Relaxed structures from a DFT study of Co(tmeda)(CH3)Cl adsorbed on Al/Co-terminated CoAl(110)

They can include metastable forms and reference structures, such as a clean host or a free molecule. Learned potentials proposed many of the starting structures, and made any amorphous part.

A slab (Al56C7ClCo57H19N2, net moment 1.5 μB), relaxed in rev-vdW-DF2 with the first 56 atoms held:
142
Lattice="13.9062 0 0 -4.6354 11.472 0 0 0 25" pbc="T T F"
Al 0 0 6
Al 6.953 0 6
Co 4.635 0.819 6
Co 11.589 0.819 6
Al 2.318 1.639 6
Al 9.271 1.639 6
Co 0 2.458 6
Co 6.953 2.458 6
Al 4.635 3.278 6
Al 11.589 3.278 6
Co 2.318 4.097 6
Co 9.271 4.097 6
Al 0 4.917 6
Al 6.953 4.917 6
Co -2.318 5.736 6
Co 4.635 5.736 6
Al 2.318 6.555 6
Al 9.271 6.555 6
Co 0 7.375 6
Co 6.953 7.375 6
Al -2.318 8.194 6
Al 4.635 8.194 6
Co 2.318 9.014 6
Co 9.271 9.014 6
Al 0 9.833 6
Al 6.953 9.833 6
Co -2.318 10.653 6
Co 4.635 10.653 6
Al 3.477 0 8.007
Al 10.43 0 8.007
Co 1.159 0.819 8.007
Co 8.112 0.819 8.007
Al 5.794 1.639 8.007
Al 12.747 1.639 8.007
Co 3.477 2.458 8.007
Co 10.43 2.458 8.007
Al 1.159 3.278 8.007
Al 8.112 3.278 8.007
Co -1.159 4.097 8.007
Co 5.794 4.097 8.007
Al 3.477 4.917 8.007
Al 10.43 4.917 8.007
Co 1.159 5.736 8.007
Co 8.112 5.736 8.007
Al -1.159 6.555 8.007
Al 5.794 6.555 8.007
Co 3.477 7.375 8.007
Co 10.43 7.375 8.007
Al 1.159 8.194 8.007
Al 8.112 8.194 8.007
Co -1.159 9.014 8.007
Co 5.794 9.014 8.007
Al -3.477 9.833 8.007
Al 3.477 9.833 8.007
Co 1.159 10.653 8.007
Co 8.112 10.653 8.007
Al 6.952 0.003 10.02
Co 4.63 0.827 10.009
Co 11.589 0.82 9.997
Al 2.321 1.636 10.018
Al 9.269 1.636 10.041
Co 0.001 2.444 9.991
Co 6.953 2.458 9.996
Al 4.63 3.29 10.032
Al 11.582 3.272 10.004
Co 2.33 4.077 10.008
Co 9.27 4.092 9.993
Al -0.012 4.926 10.01
Al 6.958 4.925 10.001
Co 4.637 5.734 9.992
Co 11.582 5.732 9.994
Al 2.317 6.556 9.999
Al 9.271 6.554 10.023
Co -0.003 7.377 9.992
Co 6.96 7.377 9.994
Al -2.323 8.186 10
Al 4.647 8.186 10.013
Co 2.313 9.027 10.001
Co 9.271 9.016 9.992
Al 0.01 9.825 10.035
Al 6.958 9.838 10.005
Co -2.315 10.657 10.004
Co 4.635 10.664 9.993
Al -4.636 11.47 10.037
Co 10.452 2.472 11.948
Co -1.208 4.087 11.932
Co 5.828 4.166 11.936
Co 8.091 5.727 11.944
Co 1.176 5.758 11.927
Co 3.459 7.347 11.933
Co 10.448 7.379 11.943
Co -1.192 8.941 11.934
Co 5.842 9.025 11.933
Co 8.07 0.769 12.004
Co 1.194 0.858 11.992
Al 5.767 1.763 12.017
Al 1.066 3.365 12.013
Al 3.556 9.739 12.038
Co 8.091 10.636 11.95
Co 1.229 10.683 12.038
Al -1.126 11.341 12.045
Al 10.422 0.011 12.13
Al 12.756 1.624 12.132
Co 3.413 2.392 12.095
Al 8.133 3.275 12.107
Al 3.479 4.915 12.092
Al 10.408 4.934 12.139
Al -1.154 6.517 12.142
Al 5.79 6.594 12.142
Al 1.158 8.194 12.1
Al 8.132 8.174 12.14
Al -3.498 9.827 12.1
H 2.645 2.706 13.456
H 1.77 0.84 13.63
C 2.748 1.494 13.802
Cl 6.824 0.129 13.921
Co 4.552 0.829 13.965
H -0.318 9.073 14.614
H 4.757 4.189 14.718
H 2.469 1.81 14.831
H 6.835 3.066 14.943
H -2.337 10.239 14.966
H 1.228 9.658 15.287
H 3.266 3.556 15.472
C 0.15 9.581 15.469
C 4.353 3.655 15.59
N -0.449 10.928 15.616
N 4.999 2.333 15.685
C 6.446 2.587 15.853
C -1.895 10.707 15.856
H 6.998 1.655 16.017
H 2.217 0.175 16.058
H -0.026 8.988 16.387
H 4.552 4.251 16.501
H 6.615 3.262 16.714
H -2.033 10.032 16.722
H 1.257 11.454 16.714
C 4.804 0.123 16.791
C 4.469 1.601 16.854
H 3.377 1.744 16.877
H -0.162 11.096 17.724
H 4.864 2.032 17.796

A slab (Al56C7ClCo57H19N2, net moment 1.8 μB), relaxed in rev-vdW-DF2 with the first 56 atoms held:
142
Lattice="13.9062 0 0 -4.6354 11.472 0 0 0 25" pbc="T T F"
Al 0 0 6
Al 6.953 0 6
Co 4.635 0.819 6
Co 11.589 0.819 6
Al 2.318 1.639 6
Al 9.271 1.639 6
Co 0 2.458 6
Co 6.953 2.458 6
Al 4.635 3.278 6
Al 11.589 3.278 6
Co 2.318 4.097 6
Co 9.271 4.097 6
Al 0 4.917 6
Al 6.953 4.917 6
Co -2.318 5.736 6
Co 4.635 5.736 6
Al 2.318 6.555 6
Al 9.271 6.555 6
Co 0 7.375 6
Co 6.953 7.375 6
Al -2.318 8.194 6
Al 4.635 8.194 6
Co 2.318 9.014 6
Co 9.271 9.014 6
Al 0 9.833 6
Al 6.953 9.833 6
Co -2.318 10.653 6
Co 4.635 10.653 6
Al 3.477 0 8.007
Al 10.43 0 8.007
Co 1.159 0.819 8.007
Co 8.112 0.819 8.007
Al 5.794 1.639 8.007
Al 12.747 1.639 8.007
Co 3.477 2.458 8.007
Co 10.43 2.458 8.007
Al 1.159 3.278 8.007
Al 8.112 3.278 8.007
Co -1.159 4.097 8.007
Co 5.794 4.097 8.007
Al 3.477 4.917 8.007
Al 10.43 4.917 8.007
Co 1.159 5.736 8.007
Co 8.112 5.736 8.007
Al -1.159 6.555 8.007
Al 5.794 6.555 8.007
Co 3.477 7.375 8.007
Co 10.43 7.375 8.007
Al 1.159 8.194 8.007
Al 8.112 8.194 8.007
Co -1.159 9.014 8.007
Co 5.794 9.014 8.007
Al -3.477 9.833 8.007
Al 3.477 9.833 8.007
Co 1.159 10.653 8.007
Co 8.112 10.653 8.007
Al 0.002 0.004 10.02
Al 6.955 0 10.021
Co 4.638 0.821 9.994
Co 11.595 0.822 10.003
Al 2.328 1.628 10.033
Al 9.264 1.637 9.999
Co 0.004 2.451 10.006
Co 6.953 2.458 9.993
Al 4.644 3.28 9.999
Al 11.582 3.29 10.036
Co 2.317 4.096 9.995
Co 9.267 4.095 9.994
Al 0 4.914 10.022
Al 6.951 4.917 10.021
Co -2.311 5.721 10.005
Co 4.633 5.74 9.989
Al 2.317 6.555 10.039
Al 9.261 6.55 10.002
Co 0.014 7.368 9.995
Co 6.95 7.377 9.995
Al -2.317 8.193 10.002
Al 4.635 8.195 10.008
Co 2.321 9.013 9.996
Co 9.255 9.021 9.994
Al 0.009 9.837 10.001
Al 6.949 9.832 10.034
Co 4.636 10.649 9.988
Co -2.328 10.674 10.012
Co 8.129 0.833 11.94
Co 10.356 2.449 11.935
Co 3.548 2.468 11.936
Co 5.776 4.085 11.94
Co 8.116 5.749 11.942
Co 10.388 7.339 11.927
Co 3.5 7.397 11.947
Co -1.119 9.046 11.923
Co 5.77 8.994 11.947
Co 1.149 10.638 11.943
Al 12.642 1.712 12.04
Al 1.26 3.209 12.008
Co -1.113 4.15 12.05
Co 1.098 5.714 12.005
Al -1.222 6.656 12.04
Al -3.422 9.721 12.019
Co 8.161 10.67 11.989
Al 3.487 0.013 12.107
Co 1.082 0.776 12.107
Al 5.827 1.621 12.14
Al 8.08 3.296 12.142
Al 3.483 4.945 12.091
Al 10.418 4.902 12.114
Al 5.803 6.537 12.133
Al 1.173 8.185 12.134
Al 8.095 8.203 12.137
Al 3.465 9.854 12.133
Al 5.783 11.446 12.084
H -3.588 11.429 13.504
H 8.278 11.227 13.597
C -0.05 0.465 13.793
Cl 0.12 4.762 13.918
Co -0.029 2.396 13.959
H 10.74 1.756 14.642
H 3.282 2.971 14.611
H 0.08 0.115 14.838
H 11.28 4.072 14.947
H 2.707 0.699 15.061
H 2.287 4.31 15.245
H 11.761 0.476 15.355
C 11.364 1.487 15.507
C 2.671 3.306 15.463
N 12.465 2.468 15.639
N 1.556 2.358 15.667
C 11.824 3.785 15.857
C 2.17 1.049 15.954
H -1.338 4.557 16.076
H 1.417 0.299 16.229
H 10.735 1.491 16.419
H 3.312 3.352 16.366
H 11.112 3.719 16.701
H 0.592 3.894 16.715
H 13.423 1.018 16.818
H 2.888 1.136 16.791
C -0.619 2.11 16.823
C 0.729 2.806 16.808
H 12.741 2.358 17.754
H 1.256 2.626 17.767

A slab (Al56C7ClCo57H19N2, net moment 2.7 μB), relaxed in rev-vdW-DF2 with the first 56 atoms held:
142
Lattice="13.9062 0 0 -4.6354 11.472 0 0 0 25" pbc="T T F"
Al 0 0 6
Al 6.953 0 6
Co 4.635 0.819 6
Co 11.589 0.819 6
Al 2.318 1.639 6
Al 9.271 1.639 6
Co 0 2.458 6
Co 6.953 2.458 6
Al 4.635 3.278 6
Al 11.589 3.278 6
Co 2.318 4.097 6
Co 9.271 4.097 6
Al 0 4.917 6
Al 6.953 4.917 6
Co -2.318 5.736 6
Co 4.635 5.736 6
Al 2.318 6.555 6
Al 9.271 6.555 6
Co 0 7.375 6
Co 6.953 7.375 6
Al -2.318 8.194 6
Al 4.635 8.194 6
Co 2.318 9.014 6
Co 9.271 9.014 6
Al 0 9.833 6
Al 6.953 9.833 6
Co -2.318 10.653 6
Co 4.635 10.653 6
Al 3.477 0 8.007
Al 10.43 0 8.007
Co 1.159 0.819 8.007
Co 8.112 0.819 8.007
Al 5.794 1.639 8.007
Al 12.747 1.639 8.007
Co 3.477 2.458 8.007
Co 10.43 2.458 8.007
Al 1.159 3.278 8.007
Al 8.112 3.278 8.007
Co -1.159 4.097 8.007
Co 5.794 4.097 8.007
Al 3.477 4.917 8.007
Al 10.43 4.917 8.007
Co 1.159 5.736 8.007
Co 8.112 5.736 8.007
Al -1.159 6.555 8.007
Al 5.794 6.555 8.007
Co 3.477 7.375 8.007
Co 10.43 7.375 8.007
Al 1.159 8.194 8.007
Al 8.112 8.194 8.007
Co -1.159 9.014 8.007
Co 5.794 9.014 8.007
Al -3.477 9.833 8.007
Al 3.477 9.833 8.007
Co 1.159 10.653 8.007
Co 8.112 10.653 8.007
Co 4.627 0.82 9.992
Co 11.591 0.813 10.023
Al 2.316 1.642 10.011
Al 9.262 1.646 10.024
Co 0.002 2.463 9.988
Co 6.944 2.458 9.993
Al 4.629 3.277 10.014
Al 11.593 3.281 10.02
Co 2.317 4.1 9.993
Co 9.285 4.082 10.013
Al 0.011 4.928 10.011
Al 6.956 4.908 10.008
Co -2.309 5.739 9.992
Co 4.632 5.739 9.986
Al 2.319 6.559 10.015
Al 9.28 6.553 10.011
Co 0.004 7.381 9.995
Co 6.947 7.391 10.008
Al -2.314 8.198 10.009
Al 4.641 8.198 10.04
Co 2.319 9.011 9.99
Co 9.267 9.022 9.989
Al -0.003 9.834 10.014
Al 6.95 9.829 10.038
Co 4.636 10.63 10.005
Co -2.32 10.657 9.993
Al -4.628 11.47 10.009
Al 2.298 11.47 9.999
Co 1.162 0.824 11.94
Co 8.031 0.821 11.914
Co 3.459 2.458 11.938
Co -1.138 4.132 11.917
Co 5.784 4.088 11.94
Co 8.105 5.741 11.93
Co 1.172 5.753 11.949
Co 3.47 7.374 11.946
Co 10.451 7.391 11.936
Co -1.164 9.02 11.939
Co 1.134 10.667 11.941
Al 10.326 0.048 12.014
Co 10.415 2.533 11.987
Al 5.806 6.503 12.039
Co 8.108 10.641 12.01
Al 3.467 0.002 12.138
Al 5.755 1.647 12.143
Al 12.792 1.64 12.064
Al 1.164 3.291 12.131
Al 8.088 3.288 12.123
Al 3.474 4.91 12.135
Al 10.426 4.969 12.116
Al -1.146 6.573 12.138
Al 1.148 8.208 12.14
Al 8.161 8.163 12.075
Al -3.469 9.836 12.113
Al 3.409 9.853 12.085
Co 5.787 9.067 12.161
H 5.293 8.312 13.537
Cl 11.234 1.737 14.024
Co 6.925 10.66 13.954
C 6.132 8.928 14.183
H 6.78 8.133 14.586
H 0.187 0.54 15.005
H 5.443 9.295 14.962
H 9.585 9.609 14.981
H 7.795 0.651 15.175
H 9.122 1.783 15.522
H 8.337 8.621 15.784
C 8.899 9.559 15.836
N 7.976 10.724 15.799
C 13.468 0.462 15.906
C 8.555 0.933 15.92
H 12.859 1.368 15.984
H 3.252 9.871 15.955
N 4.808 11.268 16.161
C 4.019 10.158 16.689
H 0.209 0.38 16.798
H 10.905 1.153 16.765
H 9.488 9.574 16.773
H 8.035 1.253 16.85
H 4.643 9.276 16.89
C 10.556 0.148 17.043
H 6.698 9.599 17.028
C 7.082 10.629 16.994
H 3.508 10.436 17.637
H 7.708 10.767 17.898
H 10.217 0.217 18.103

A slab (Al56C7ClCo57H19N2, net moment 3.4 μB), relaxed in rev-vdW-DF2 with the first 56 atoms held:
142
Lattice="13.9062 0 0 -4.6354 11.472 0 0 0 25" pbc="T T F"
Al 0 0 6
Al 6.953 0 6
Co 4.635 0.819 6
Co 11.589 0.819 6
Al 2.318 1.639 6
Al 9.271 1.639 6
Co 0 2.458 6
Co 6.953 2.458 6
Al 4.635 3.278 6
Al 11.589 3.278 6
Co 2.318 4.097 6
Co 9.271 4.097 6
Al 0 4.917 6
Al 6.953 4.917 6
Co -2.318 5.736 6
Co 4.635 5.736 6
Al 2.318 6.555 6
Al 9.271 6.555 6
Co 0 7.375 6
Co 6.953 7.375 6
Al -2.318 8.194 6
Al 4.635 8.194 6
Co 2.318 9.014 6
Co 9.271 9.014 6
Al 0 9.833 6
Al 6.953 9.833 6
Co -2.318 10.653 6
Co 4.635 10.653 6
Al 3.477 0 8.007
Al 10.43 0 8.007
Co 1.159 0.819 8.007
Co 8.112 0.819 8.007
Al 5.794 1.639 8.007
Al 12.747 1.639 8.007
Co 3.477 2.458 8.007
Co 10.43 2.458 8.007
Al 1.159 3.278 8.007
Al 8.112 3.278 8.007
Co -1.159 4.097 8.007
Co 5.794 4.097 8.007
Al 3.477 4.917 8.007
Al 10.43 4.917 8.007
Co 1.159 5.736 8.007
Co 8.112 5.736 8.007
Al -1.159 6.555 8.007
Al 5.794 6.555 8.007
Co 3.477 7.375 8.007
Co 10.43 7.375 8.007
Al 1.159 8.194 8.007
Al 8.112 8.194 8.007
Co -1.159 9.014 8.007
Co 5.794 9.014 8.007
Al -3.477 9.833 8.007
Al 3.477 9.833 8.007
Co 1.159 10.653 8.007
Co 8.112 10.653 8.007
Al 13.902 -0.001 10.018
Co 4.641 0.816 10.002
Co 11.59 0.82 9.998
Al 2.308 1.642 10.045
Al 9.263 1.636 9.998
Co -0.001 2.444 10.012
Co 6.954 2.456 9.99
Al 4.636 3.282 10.003
Al 11.574 3.295 10.011
Co 2.319 4.09 9.99
Co 9.261 4.096 9.991
Al 0 4.919 9.996
Al 6.952 4.917 10.021
Co -2.317 5.744 9.994
Co 4.643 5.736 9.991
Al 2.329 6.544 10.012
Al 9.268 6.549 9.998
Co 0.004 7.388 10.007
Co 6.951 7.378 9.99
Al -2.298 8.194 10.047
Al 4.64 8.195 10
Co 2.313 9.014 9.998
Co 9.267 9.019 10.001
Al 0 9.836 10.022
Al 6.954 9.838 10.035
Co -2.32 10.654 10.012
Co 4.636 10.652 9.985
Al 2.316 11.466 10.03
Co 8.128 0.831 11.937
Co 10.377 2.441 11.923
Co 3.501 2.523 11.948
Co -1.136 4.134 11.928
Co 5.773 4.09 11.941
Co 1.135 5.719 11.925
Co 8.13 5.742 11.939
Co 10.404 7.3 11.937
Co 3.512 7.392 11.924
Co 5.774 8.996 11.942
Al -3.436 9.696 12.049
Co 1.111 10.644 12.011
Co 8.174 10.664 11.997
Al 3.463 0.101 12.06
Co 1.116 0.744 12.057
Al 5.815 1.643 12.099
Al 12.658 1.754 12.057
Al 1.163 3.281 12.094
Al 8.089 3.294 12.138
Al 10.436 4.873 12.134
Al 3.467 4.957 12.132
Al 5.809 6.539 12.138
Al -1.159 6.577 12.114
Al 1.214 8.121 12.076
Al 8.088 8.19 12.094
Co -1.064 9.108 12.077
Al 3.478 9.84 12.088
Al 5.794 11.459 12.092
C 0.431 9.434 13.626
H 0.962 10.431 13.825
Cl 13.503 0.351 13.934
Co -2.634 11.035 13.985
H -0.574 9.546 14.092
H 0.988 8.689 14.233
H 9.479 8.166 14.619
H 4.111 1.952 14.663
H 1.818 2.53 14.943
H -2.118 7.874 14.869
H 4.761 0.428 15.331
H 8.635 9.599 15.273
C 4.07 1.261 15.518
C 9.433 8.871 15.461
N -3.167 9.552 15.595
N 2.69 0.749 15.666
C -2.159 8.485 15.782
C 1.8 1.918 15.855
H 0.768 1.598 16.039
H -1.163 8.905 15.966
H 4.384 1.799 16.433
H 9.204 8.304 16.384
H -2.439 7.843 16.639
H 2.152 2.526 16.709
H -4.143 11.018 16.727
C -3.217 10.426 16.791
H -1.084 10.743 16.881
C -2.009 11.337 16.855
H -3.28 9.813 17.712
H 2.604 0.468 17.783
